Relaxed crystal structures

LiFe2Ga (I4/mmm), relaxed in r2SCAN:
{"group": "I4/mmm", "cell": {"a": 3.548, "c": 7.82}, "sites": [["Li", "2a", 0, 0, 0], ["Fe", "4d", 0, 0.5, 0.25], ["Ga", "2b", 0, 0, 0.5]]}

LiMnRhGa (F-43m), relaxed in r2SCAN:
{"group": "F-43m", "cell": {"a": 6.02}, "sites": [["Ga", "4a", 0, 0, 0], ["Mn", "4b", 0.5, 0.5, 0.5], ["Rh", "4c", 0.25, 0.25, 0.25], ["Li", "4d", 0.75, 0.75, 0.75]]}

Ti2CoGa (F-43m), relaxed in r2SCAN:
{"group": "F-43m", "cell": {"a": 6.092}, "sites": [["Ga", "4a", 0, 0, 0], ["Ti", "4b", 0.5, 0.5, 0.5], ["Co", "4c", 0.25, 0.25, 0.25], ["Ti", "4d", 0.75, 0.75, 0.75]]}

TiVRuGa (F-43m), relaxed in r2SCAN:
{"group": "F-43m", "cell": {"a": 6.123}, "sites": [["Ga", "4a", 0, 0, 0], ["Ti", "4b", 0.5, 0.5, 0.5], ["Ru", "4c", 0.25, 0.25, 0.25], ["V", "4d", 0.75, 0.75, 0.75]]}

NbVTcGa (F-43m), relaxed in r2SCAN:
{"group": "F-43m", "cell": {"a": 6.227}, "sites": [["Ga", "4a", 0, 0, 0], ["Nb", "4b", 0.5, 0.5, 0.5], ["Tc", "4c", 0.25, 0.25, 0.25], ["V", "4d", 0.75, 0.75, 0.75]]}
